Relaxed structures: P4/nmm SrHBr(001) on P63mc CdSe(10-10)

5 cells of SrHBr(001) on 3 of CdSe(10-10), with [100] along [1-210]; the film is strained by +2.7% and +0.4% in the plane and −1.7% along its normal. The learned potential PET-MAD placed the film on the substrate, for up to three pairs of terminations. DFT then relaxed up to 6 Å on each side of the interface, with the rest of the substrate held and the rest of the film rigid, and the same atoms of each slab alone.

The interface (30 Br, 36 Cd, 30 H, 36 Se and 30 Sr atoms), relaxed in r2SCAN+rVV10:
162
Lattice="4.3285 0 0 0 21.146 0 0 0 56" pbc="T T F"
Se 2.163 4.154 7.024
Se 2.163 11.203 7.024
Se 2.163 18.252 7.024
Cd 2.167 6.535 7.861
Cd 2.167 13.584 7.861
Cd 2.167 20.633 7.861
Cd 0 3.524 8.372
Cd 0 10.572 8.372
Cd 0 17.621 8.372
Se 0.001 0.805 8.492
Se 0.001 7.853 8.492
Se 0.001 14.902 8.492
Se 4.328 4.354 10.926
Se 4.328 11.402 10.926
Se 4.328 18.451 10.926
Cd 0.001 7.003 11.011
Cd 0.001 14.052 11.011
Cd 0.001 21.1 11.011
Se 2.164 0.87 12.204
Cd 2.164 3.523 12.204
Se 2.164 7.919 12.204
Cd 2.164 10.571 12.204
Se 2.164 14.967 12.204
Cd 2.164 17.62 12.204
Cd 2.164 -0.002 14.703
Se 2.164 4.394 14.703
Cd 2.164 7.047 14.703
Se 2.164 11.443 14.703
Cd 2.164 14.096 14.703
Se 2.164 18.492 14.703
Se 0 0.87 15.952
Cd 0 3.523 15.952
Se 0 7.919 15.952
Cd 0 10.571 15.952
Se 0 14.967 15.952
Cd 0 17.62 15.952
Cd 0 -0.002 18.451
Se 0 4.394 18.451
Cd 0 7.047 18.451
Se 0 11.443 18.451
Cd 0 14.096 18.451
Se 0 18.492 18.451
Se 2.164 0.87 19.701
Cd 2.164 3.523 19.701
Se 2.164 7.919 19.701
Cd 2.164 10.571 19.701
Se 2.164 14.967 19.701
Cd 2.164 17.62 19.701
Cd 2.164 -0.002 22.2
Se 2.164 4.394 22.2
Cd 2.164 7.047 22.2
Se 2.164 11.443 22.2
Cd 2.164 14.096 22.2
Se 2.164 18.492 22.2
Cd 0 10.445 23.293
Cd 0 3.506 23.444
Se 0 14.986 23.403
Cd 0 17.632 23.422
Se 0 0.833 23.513
Se 0 7.83 23.483
Se 0.001 11.433 25.728
Cd 4.325 14.082 25.891
Se 4.327 4.423 25.956
Se 4.327 18.381 25.973
Cd 4.325 7.158 26.092
Cd 4.325 21.11 26.067
Cd 2.166 10.332 26.614
Cd 2.163 17.06 26.635
Cd 2.163 3.144 26.742
Se 2.161 14.595 27.254
Se 2.161 0.668 27.366
Se 2.161 7.913 27.357
Br 4.32 11.223 29.515
Br 4.322 2.942 29.649
Br 4.322 19.586 29.723
Br 4.323 15.668 29.894
Br 4.323 6.858 29.965
Sr 2.158 0.663 30.784
Sr 2.157 9.076 30.846
Sr 2.157 13.421 30.81
Sr 2.158 4.891 31.107
Sr 2.158 17.629 31.115
H 2.157 11.261 32.127
H 4.322 0.691 32.158
H 2.157 2.724 32.228
H 4.322 9.167 32.186
H 4.322 13.345 32.153
H 2.158 7.051 32.306
H 2.158 15.445 32.281
H 2.158 19.781 32.257
H 4.322 4.846 32.354
H 4.322 17.64 32.36
Sr 4.321 11.256 33.521
Sr 4.322 2.749 33.593
Sr 4.322 7.043 33.571
Sr 4.322 15.458 33.568
Sr 4.322 19.756 33.586
Br 2.158 0.68 34.696
Br 2.158 4.909 34.696
Br 2.158 9.138 34.696
Br 2.158 13.367 34.696
Br 2.158 17.596 34.696
Br 4.321 2.794 36.873
Br 4.321 7.023 36.873
Br 4.321 11.252 36.873
Br 4.321 15.482 36.873
Br 4.321 19.711 36.873
Sr 2.157 0.679 38.004
Sr 2.157 4.909 38.004
Sr 2.157 9.138 38.004
Sr 2.157 13.367 38.004
Sr 2.157 17.596 38.004
H 4.322 0.68 39.345
H 2.158 2.794 39.341
H 4.322 4.909 39.345
H 2.158 7.023 39.341
H 4.322 9.138 39.345
H 2.158 11.253 39.341
H 4.322 13.367 39.345
H 2.158 15.482 39.341
H 4.322 17.597 39.345
H 2.158 19.711 39.341
Sr 4.322 2.794 40.681
Sr 4.322 7.023 40.681
Sr 4.322 11.253 40.681
Sr 4.322 15.482 40.681
Sr 4.322 19.711 40.681
Br 2.158 0.68 41.812
Br 2.158 4.909 41.812
Br 2.158 9.138 41.812
Br 2.158 13.367 41.812
Br 2.158 17.596 41.812
Br 4.321 2.794 43.989
Br 4.321 7.023 43.989
Br 4.321 11.252 43.989
Br 4.321 15.482 43.989
Br 4.321 19.711 43.989
Sr 2.154 0.683 45.135
Sr 2.154 4.912 45.135
Sr 2.154 9.142 45.135
Sr 2.154 13.371 45.135
Sr 2.154 17.6 45.135
H 4.322 0.682 46.452
H 2.155 2.798 46.452
H 4.322 4.911 46.452
H 2.155 7.028 46.452
H 4.322 9.14 46.452
H 2.155 11.257 46.452
H 4.322 13.369 46.452
H 2.155 15.486 46.452
H 4.322 17.599 46.452
H 2.155 19.715 46.452
Sr 4.324 2.798 47.763
Sr 4.324 7.027 47.763
Sr 4.324 11.256 47.763
Sr 4.324 15.486 47.763
Sr 4.324 19.715 47.763
Br 2.158 0.683 49.001
Br 2.158 4.912 49.001
Br 2.158 9.142 49.001
Br 2.158 13.371 49.001
Br 2.158 17.6 49.001

The strained slab of P4/nmm SrHBr(001) alone (30 Br, 30 H and 30 Sr atoms), relaxed in r2SCAN+rVV10:
90
Lattice="4.3285 0 0 0 21.146 0 0 0 33.6" pbc="T T F"
Br 4.314 2.799 7.142
Br 4.313 7.029 7.146
Br 4.319 11.257 7.145
Br 4.32 15.487 7.144
Br 4.319 19.715 7.147
Sr 2.156 0.687 8.382
Sr 2.157 4.915 8.383
Sr 2.157 9.145 8.384
Sr 2.156 13.373 8.384
Sr 2.156 17.602 8.384
H 4.316 0.685 9.689
H 2.154 2.798 9.69
H 4.316 4.912 9.691
H 2.153 7.028 9.693
H 4.317 9.144 9.693
H 2.155 11.257 9.691
H 4.316 13.373 9.692
H 2.155 15.487 9.692
H 4.317 17.602 9.693
H 2.154 19.715 9.69
Sr 4.319 2.797 11.008
Sr 4.318 7.028 11.008
Sr 4.319 11.257 11.008
Sr 4.319 15.487 11.011
Sr 4.317 19.715 11.005
Br 2.154 0.679 12.153
Br 2.154 4.908 12.153
Br 2.154 9.137 12.153
Br 2.154 13.367 12.153
Br 2.154 17.596 12.153
Br 4.318 2.793 14.33
Br 4.318 7.023 14.33
Br 4.318 11.252 14.33
Br 4.318 15.481 14.33
Br 4.318 19.71 14.33
Sr 2.154 0.679 15.462
Sr 2.154 4.908 15.462
Sr 2.154 9.137 15.462
Sr 2.154 13.366 15.462
Sr 2.154 17.596 15.462
H 4.318 0.679 16.802
H 2.154 2.794 16.798
H 4.318 4.908 16.802
H 2.154 7.023 16.798
H 4.318 9.137 16.802
H 2.154 11.252 16.798
H 4.318 13.367 16.802
H 2.154 15.481 16.798
H 4.318 17.596 16.802
H 2.154 19.71 16.798
Sr 4.318 2.793 18.139
Sr 4.318 7.023 18.139
Sr 4.318 11.252 18.139
Sr 4.318 15.481 18.139
Sr 4.318 19.71 18.139
Br 2.154 0.679 19.27
Br 2.154 4.908 19.27
Br 2.154 9.137 19.27
Br 2.154 13.367 19.27
Br 2.154 17.596 19.27
Br 4.318 2.793 21.447
Br 4.318 7.023 21.447
Br 4.318 11.252 21.447
Br 4.318 15.481 21.447
Br 4.318 19.71 21.447
Sr 2.15 0.682 22.592
Sr 2.15 4.912 22.592
Sr 2.15 9.141 22.592
Sr 2.15 13.37 22.592
Sr 2.15 17.599 22.592
H 4.318 0.681 23.91
H 2.151 2.798 23.91
H 4.318 4.91 23.91
H 2.151 7.027 23.91
H 4.318 9.14 23.91
H 2.151 11.256 23.91
H 4.318 13.369 23.91
H 2.151 15.485 23.91
H 4.318 17.598 23.91
H 2.151 19.715 23.91
Sr 4.32 2.797 25.221
Sr 4.32 7.026 25.221
Sr 4.32 11.256 25.221
Sr 4.32 15.485 25.221
Sr 4.32 19.714 25.221
Br 2.154 0.682 26.458
Br 2.154 4.912 26.458
Br 2.154 9.141 26.458
Br 2.154 13.37 26.458
Br 2.154 17.599 26.458
